Relaxed surfaces of W35C37 (P-6m2)

Miller indices refer to the conventional cell with roughly a = 17.4 Å, c = 2.8 Å. A slab's termination, or an adsorbate's site, needn't be the most stable one. Unless it was free, the lattice is the bulk crystal's, which may come from another functional.

A (10-10) slab (37 C and 35 W atoms), relaxed in r2SCAN with the first 24 atoms held:
72
Lattice="2.8368 0 0 0 17.4154 0 0 0 28.3395" pbc="T T F"
W 0 0 12.388
W 0 2.893 12.376
W 0 5.8 12.396
W 0 8.708 12.4
W 0 11.615 12.396
W 0 14.523 12.376
C 1.418 1.448 13.227
C 1.418 4.346 13.231
C 1.418 7.255 13.239
C 1.418 10.16 13.239
C 1.418 13.069 13.231
C 1.418 15.967 13.227
W 0 1.453 14.908
W 0 4.357 14.912
W 0 7.257 14.92
W 0 10.158 14.92
W 0 13.059 14.912
W 0 15.962 14.908
C 1.418 0 15.749
C 1.418 2.904 15.751
C 1.418 5.807 15.762
C 1.418 8.708 15.768
C 1.418 11.608 15.762
C 1.418 14.512 15.751
W 0 2.942 7.406
W 0 5.791 7.419
W 0 8.708 7.391
W 0 11.624 7.419
W 0 14.474 7.406
C 1.418 0 8.092
C 1.418 1.36 8.082
C 1.418 16.055 8.082
C 1.418 4.342 8.2
C 1.418 7.256 8.175
C 1.418 10.159 8.175
C 1.418 13.073 8.2
W 0 1.447 9.851
W 0 4.347 9.875
W 0 7.257 9.87
W 0 10.158 9.87
W 0 13.069 9.875
W 0 15.969 9.851
C 1.418 0 10.721
C 1.418 2.873 10.696
C 1.418 5.8 10.713
C 1.418 8.708 10.715
C 1.418 11.616 10.713
C 1.418 14.543 10.696
W 0 0 17.436
W 0 2.902 17.438
W 0 5.805 17.445
W 0 8.708 17.449
W 0 11.611 17.445
W 0 14.513 17.438
C 1.418 1.451 18.265
C 1.418 4.352 18.27
C 1.418 7.256 18.276
C 1.418 10.16 18.276
C 1.418 13.063 18.27
C 1.418 15.965 18.265
W 0 1.451 19.983
W 0 4.352 19.988
W 0 7.255 19.993
W 0 10.16 19.993
W 0 13.063 19.988
W 0 15.965 19.983
C 1.418 0 20.591
C 1.418 2.901 20.594
C 1.418 5.803 20.598
C 1.418 8.708 20.601
C 1.418 11.613 20.598
C 1.418 14.515 20.594

A (11-20) slab (74 C and 70 W atoms), relaxed in r2SCAN with the first 72 atoms held:
144
Lattice="2.8368 0 0 0 30.1644 0 0 0 30.8688" pbc="T T F"
C 1.418 0.827 11.686
W 0 2.501 11.702
C 1.418 5.858 11.716
W 0 7.54 11.727
C 1.418 10.901 11.732
W 0 12.575 11.735
W 0 17.583 11.746
C 1.418 20.941 11.731
W 0 22.622 11.721
C 1.418 25.983 11.716
W 0 27.657 11.713
C 1.418 15.909 11.762
W 0 0.003 13.15
C 1.418 3.344 13.162
W 0 5.024 13.17
C 1.418 8.389 13.177
W 0 10.075 13.191
C 1.418 13.419 13.197
W 0 15.079 13.228
C 1.418 18.406 13.204
W 0 20.086 13.185
C 1.418 23.461 13.174
W 0 25.138 13.169
C 1.418 28.491 13.164
C 1.418 0.835 14.617
W 0 2.511 14.621
C 1.418 5.866 14.625
W 0 7.547 14.627
C 1.418 10.931 14.636
C 1.418 20.937 14.63
W 0 22.617 14.625
C 1.418 25.976 14.624
W 0 27.655 14.622
W 0 12.616 14.65
W 0 17.551 14.656
C 1.418 15.825 14.791
W 0 0.003 16.078
C 1.418 3.35 16.078
W 0 5.027 16.078
C 1.418 8.395 16.078
W 0 10.08 16.078
C 1.418 13.597 16.078
C 1.418 15.082 16.078
C 1.418 18.408 16.078
W 0 20.097 16.078
C 1.418 23.459 16.078
W 0 25.137 16.078
C 1.418 28.49 16.078
C 1.418 15.825 17.364
C 1.418 0.835 17.539
W 0 2.511 17.535
C 1.418 5.866 17.53
W 0 7.547 17.528
C 1.418 10.931 17.519
W 0 12.616 17.505
W 0 17.551 17.5
C 1.418 20.937 17.526
W 0 22.617 17.531
C 1.418 25.976 17.531
W 0 27.655 17.533
W 0 15.079 18.927
W 0 0.003 19.006
C 1.418 3.344 18.994
W 0 5.024 18.985
C 1.418 8.389 18.978
W 0 10.075 18.964
C 1.418 13.419 18.958
C 1.418 18.406 18.951
W 0 20.086 18.97
C 1.418 23.461 18.981
W 0 25.138 18.986
C 1.418 28.491 18.991
W 0 25.003 7.441
C 1.418 3.498 7.525
W 0 4.972 7.451
C 1.418 8.517 7.517
W 0 9.974 7.472
C 1.418 13.549 7.531
W 0 15.008 7.48
C 1.418 18.559 7.53
W 0 20.018 7.47
C 1.418 23.557 7.496
C 1.418 28.671 7.525
C 1.418 29.877 7.996
C 1.418 0.843 8.764
W 0 2.533 8.775
C 1.418 5.889 8.795
W 0 7.551 8.809
C 1.418 10.924 8.815
W 0 12.588 8.822
C 1.418 15.943 8.828
W 0 17.601 8.827
C 1.418 20.959 8.816
W 0 22.615 8.806
C 1.418 26.015 8.762
W 0 27.702 8.769
C 1.418 3.34 10.246
W 0 25.163 10.244
W 0 -0.002 10.28
W 0 5.021 10.262
C 1.418 8.383 10.282
W 0 10.065 10.284
C 1.418 13.413 10.294
W 0 15.091 10.308
C 1.418 18.428 10.295
W 0 20.108 10.285
C 1.418 23.474 10.271
C 1.418 28.475 10.271
W 0 2.522 20.447
C 1.418 5.874 20.43
W 0 7.557 20.427
C 1.418 10.906 20.417
W 0 12.582 20.413
C 1.418 15.915 20.379
W 0 17.589 20.399
C 1.418 20.937 20.42
W 0 22.618 20.429
C 1.418 25.975 20.436
W 0 27.655 20.443
C 1.418 0.842 20.45
W 0 0.008 21.919
C 1.418 3.383 21.915
W 0 5.047 21.901
C 1.418 8.418 21.894
W 0 10.079 21.889
C 1.418 13.44 21.877
W 0 15.097 21.852
C 1.418 18.442 21.873
W 0 20.102 21.886
C 1.418 23.471 21.902
W 0 25.135 21.902
C 1.418 28.509 21.917
C 1.418 0.977 23.21
C 1.418 6.015 23.19
W 0 7.474 23.239
C 1.418 11.044 23.182
W 0 12.506 23.225
C 1.418 16.052 23.155
W 0 17.505 23.222
C 1.418 21.059 23.184
W 0 22.515 23.243
C 1.418 26.097 23.196
W 0 2.435 23.261
W 0 27.555 23.256

A (21-30) slab (74 C and 70 W atoms), relaxed in r2SCAN with the first 58 atoms held:
144
Lattice="2.8368 0 0 0 46.0769 0 0 0 25.5381" pbc="T T F"
C 1.418 8.225 10.558
C 1.418 15.906 10.567
C 1.418 23.596 10.553
C 1.418 38.956 10.558
C 1.418 0.486 10.737
W 0 4.925 11.193
W 0 12.621 11.194
W 0 20.293 11.196
W 0 27.979 11.179
W 0 35.65 11.186
W 0 43.385 11.205
C 1.418 3.266 11.512
C 1.418 10.972 11.509
C 1.418 18.645 11.522
C 1.418 26.336 11.498
C 1.418 33.999 11.495
C 1.418 41.728 11.509
C 1.418 0 12.141
W 0 7.674 12.143
W 0 23.036 12.138
W 0 30.717 12.115
W 0 38.404 12.14
W 0 15.367 12.165
C 1.418 29.073 12.446
C 1.418 44.618 12.421
C 1.418 6.023 12.456
C 1.418 13.718 12.468
C 1.418 21.387 12.466
C 1.418 36.752 12.456
W 0 2.693 13.071
W 0 10.425 13.096
W 0 18.093 13.115
W 0 25.781 13.085
W 0 33.457 13.085
W 0 41.165 13.086
C 1.418 0.973 13.264
C 1.418 8.776 13.409
C 1.418 16.452 13.447
C 1.418 24.135 13.406
C 1.418 31.81 13.398
C 1.418 39.51 13.404
W 0 5.46 14.036
W 0 28.527 14.036
W 0 36.203 14.041
W 0 43.925 14.008
W 0 13.173 14.05
W 0 20.823 14.055
C 1.418 3.807 14.334
C 1.418 42.273 14.341
C 1.418 11.529 14.364
C 1.418 19.177 14.391
C 1.418 26.879 14.355
C 1.418 34.556 14.358
W 0 0.536 14.939
W 0 8.227 14.994
W 0 23.581 14.99
W 0 31.27 14.99
W 0 38.952 14.989
W 0 1.605 7.544
W 0 9.321 7.5
W 0 17.005 7.506
W 0 24.676 7.489
W 0 32.37 7.48
W 0 40.068 7.51
C 1.418 7.9 7.832
C 1.418 15.583 7.833
C 1.418 23.255 7.822
C 1.418 30.946 7.802
C 1.418 38.641 7.829
C 1.418 0.186 7.889
W 0 4.279 8.433
W 0 12.023 8.394
W 0 19.699 8.397
W 0 27.378 8.376
W 0 35.071 8.384
W 0 42.769 8.384
C 1.418 2.742 8.731
C 1.418 10.471 8.697
C 1.418 18.151 8.707
C 1.418 25.829 8.684
C 1.418 33.518 8.679
C 1.418 41.221 8.698
W 0 22.504 9.25
W 0 30.184 9.226
W 0 7.138 9.252
W 0 14.828 9.258
W 0 37.879 9.253
W 0 45.55 9.315
C 1.418 5.474 9.576
C 1.418 13.167 9.577
C 1.418 20.844 9.578
C 1.418 28.525 9.554
C 1.418 36.213 9.569
C 1.418 43.901 9.606
W 0 25.238 10.248
W 0 32.915 10.239
W 0 2.153 10.298
W 0 9.875 10.258
W 0 17.553 10.268
W 0 40.629 10.264
C 1.418 31.261 10.534
W 0 15.898 14.996
C 1.418 6.566 15.299
C 1.418 14.254 15.307
C 1.418 21.929 15.313
C 1.418 29.619 15.302
C 1.418 37.303 15.304
C 1.418 44.987 15.271
W 0 3.295 15.935
W 0 41.738 15.94
W 0 11.03 15.99
W 0 18.659 16.01
W 0 26.346 15.963
W 0 34.034 15.968
C 1.418 1.643 16.209
C 1.418 9.338 16.272
C 1.418 16.978 16.34
C 1.418 24.686 16.265
C 1.418 32.372 16.264
C 1.418 40.069 16.252
W 0 5.985 16.893
W 0 13.763 16.932
W 0 21.364 16.902
W 0 29.042 16.897
W 0 36.736 16.9
W 0 44.424 16.884
C 1.418 4.423 17.018
C 1.418 19.797 17.032
C 1.418 27.483 17.033
C 1.418 35.174 17.035
C 1.418 42.862 17.012
C 1.418 12.159 17.058
C 1.418 16.011 17.317
W 0 0.997 17.715
W 0 8.644 17.772
W 0 24.018 17.777
W 0 31.7 17.774
W 0 39.4 17.765
C 1.418 7.217 17.969
C 1.418 14.921 18.014
C 1.418 22.585 17.983
C 1.418 30.27 17.976
C 1.418 37.969 17.973
C 1.418 45.642 17.955
